Relaxed surfaces of Dy5Hg2Bi (I4/mcm)

Miller indices refer to the conventional cell with roughly a = 8.3 Å, c = 13.1 Å. A slab's termination, or an adsorbate's site, needn't be the most stable one. Unless it was free, the lattice is the bulk crystal's, which may come from another functional.

A (001) slab (4 Bi, 20 Dy and 8 Hg atoms), relaxed in r2SCAN with the first 16 atoms held:
32
Lattice="8.2402 0 0 0 8.2402 0 0 0 27.0742" pbc="T T F"
Dy 0 0 10.947
Hg 2.966 1.154 10.947
Hg 7.086 2.966 10.947
Dy 4.12 4.12 10.947
Hg 1.154 5.274 10.947
Hg 5.274 7.086 10.947
Dy 5.383 1.263 12.85
Dy 1.263 2.858 12.85
Dy 6.978 5.383 12.85
Dy 2.858 6.978 12.85
Bi 0 0 14.224
Bi 4.12 4.12 14.224
Dy 2.858 1.263 15.598
Dy 6.978 2.858 15.598
Dy 1.263 5.383 15.598
Dy 5.383 6.978 15.598
Bi 0 0 7.79
Bi 4.12 4.12 7.79
Dy 5.531 1.411 8.993
Dy 1.411 2.709 8.993
Dy 6.829 5.531 8.993
Dy 2.709 6.829 8.993
Dy 0 0 17.54
Dy 4.12 4.12 17.54
Hg 5.231 1.11 17.572
Hg 1.11 3.01 17.572
Hg 7.13 5.231 17.572
Hg 3.01 7.13 17.572
Dy 2.749 1.371 19.36
Dy 6.869 2.749 19.36
Dy 1.371 5.491 19.36
Dy 5.491 6.869 19.36

A (114) slab (8 Bi, 40 Dy and 16 Hg atoms), relaxed in r2SCAN:
64
Lattice="11.6535 0 0 5.8267 13.3702 0 0 0 26.7654" pbc="T T F"
Hg 13.23 7.46 7.885
Dy 8.52 3.441 8.184
Hg 8.627 6.356 8.647
Dy 14.614 9.998 8.729
Dy 5.598 5.182 8.87
Dy 1.027 1.425 8.976
Dy 4.877 1.515 8.958
Dy 11.679 5.056 9.076
Bi 5.759 11.696 9.052
Bi 11.758 11.716 9.073
Dy 10.624 8.499 9.323
Dy 6.853 8.59 9.445
Hg 2.878 3.876 9.486
Dy 14.554 13.306 9.866
Hg 10.346 2.523 10.357
Dy 14.612 7.001 10.438
Hg 7.08 2.561 10.55
Dy 8.803 11.504 10.688
Hg 2.924 1.119 11.32
Dy 8.691 5.086 11.353
Dy 4.696 9.923 11.742
Dy 12.733 9.92 11.711
Bi 5.831 6.627 11.939
Dy 5.781 0.039 12.035
Bi 11.645 6.642 11.972
Dy 5.868 13.338 11.969
Dy 12.761 3.482 12.103
Dy 4.661 3.581 12.09
Dy 8.794 8.398 12.494
Hg 14.571 12.291 12.642
Dy 8.81 1.962 12.96
Hg 7.164 10.801 13.343
Hg 10.316 10.861 13.422
Dy 2.843 6.329 13.806
Hg 14.563 9.371 14.124
Dy 8.686 13.264 14.271
Dy 6.993 4.71 14.675
Dy 10.546 4.81 14.662
Dy 5.873 8.252 14.73
Bi 11.662 1.649 14.793
Bi 5.822 1.665 14.826
Dy 11.612 8.324 14.796
Dy 12.784 11.739 15.024
Dy 16.401 11.742 15.054
Dy 2.962 3.206 15.412
Hg 8.729 7.173 15.445
Dy 8.678 10.157 16.077
Hg 4.573 5.731 16.215
Dy 8.695 1.29 16.327
Hg 12.961 5.768 16.409
Dy 14.58 8.356 16.9
Hg 8.775 4.416 17.279
Dy 10.628 13.072 17.321
Dy 6.856 13.163 17.442
Dy 11.628 3.236 17.689
Bi 5.723 9.946 17.692
Bi 11.721 9.966 17.714
Dy 6.776 6.776 17.807
Dy 10.626 6.867 17.79
Dy 6.055 3.11 17.895
Dy 14.519 11.664 18.036
Hg 3.027 1.935 18.119
Dy 3.133 4.851 18.581
Hg 10.077 0.832 18.88

A (102) slab (10 Bi, 50 Dy and 20 Hg atoms), relaxed in r2SCAN:
80
Lattice="8.2402 0 0 0 21.058 0 0 0 27.036" pbc="T T F"
Hg 6.862 3.879 7.748
Hg 1.378 14.408 7.748
Dy 7.014 0.844 7.869
Dy 1.226 11.373 7.869
Dy 5.502 6.504 8.259
Dy 2.738 17.033 8.259
Dy 3.987 3.183 8.405
Bi 8.219 8.403 8.38
Dy 4.253 13.712 8.405
Bi 0.022 18.932 8.38
Dy 5.566 10.261 8.772
Dy 2.674 20.79 8.772
Dy 1.05 5.392 9.042
Dy 7.191 15.92 9.042
Hg 1.099 2.348 9.07
Hg 7.141 12.877 9.07
Hg 5.183 0.847 10.124
Hg 3.057 11.376 10.124
Dy 2.848 8.289 10.193
Dy 5.392 18.818 10.193
Dy 6.91 3.466 10.722
Dy 1.331 13.995 10.722
Bi 4.078 5.235 10.945
Bi 4.162 15.764 10.945
Dy 0.043 10.508 10.982
Dy 8.197 21.037 10.982
Dy 6.99 7.112 11.253
Dy 1.251 17.641 11.253
Dy 2.801 2.173 11.654
Hg 5.302 9.61 11.685
Dy 5.439 12.702 11.654
Hg 2.938 20.139 11.685
Dy 1.27 5.167 12.768
Hg 1.189 8.249 12.811
Dy 6.97 15.696 12.768
Hg 7.051 18.778 12.811
Dy 5.314 0.223 13.167
Dy 2.926 10.752 13.167
Bi 8.18 2.04 13.518
Dy 4.12 7.304 13.518
Bi 0.06 12.569 13.518
Dy 4.12 17.833 13.518
Dy 5.314 3.857 13.869
Dy 2.926 14.386 13.869
Hg 7.051 6.36 14.226
Hg 1.189 16.889 14.226
Dy 6.97 9.442 14.268
Dy 1.27 19.971 14.268
Dy 2.801 1.907 15.382
Hg 2.938 4.999 15.351
Dy 5.439 12.436 15.382
Hg 5.302 15.528 15.351
Dy 1.251 7.497 15.783
Dy 6.99 18.026 15.783
Dy 8.197 4.101 16.054
Bi 4.162 9.374 16.091
Dy 0.043 14.63 16.054
Bi 4.078 19.903 16.091
Dy 6.91 0.614 16.314
Dy 1.331 11.143 16.314
Dy 5.392 6.32 16.843
Dy 2.848 16.849 16.843
Hg 5.183 3.233 16.912
Hg 3.057 13.762 16.912
Hg 1.099 1.732 17.966
Dy 7.191 9.217 17.994
Hg 7.141 12.261 17.966
Dy 1.05 19.746 17.994
Dy 2.674 4.348 18.264
Dy 5.566 14.877 18.264
Dy 3.987 0.897 18.632
Dy 4.253 11.426 18.632
Bi 0.022 6.206 18.656
Bi 8.219 16.735 18.656
Dy 2.738 8.105 18.777
Dy 5.502 18.634 18.777
Dy 7.014 3.236 19.167
Dy 1.226 13.765 19.167
Hg 6.862 0.201 19.289
Hg 1.378 10.73 19.289
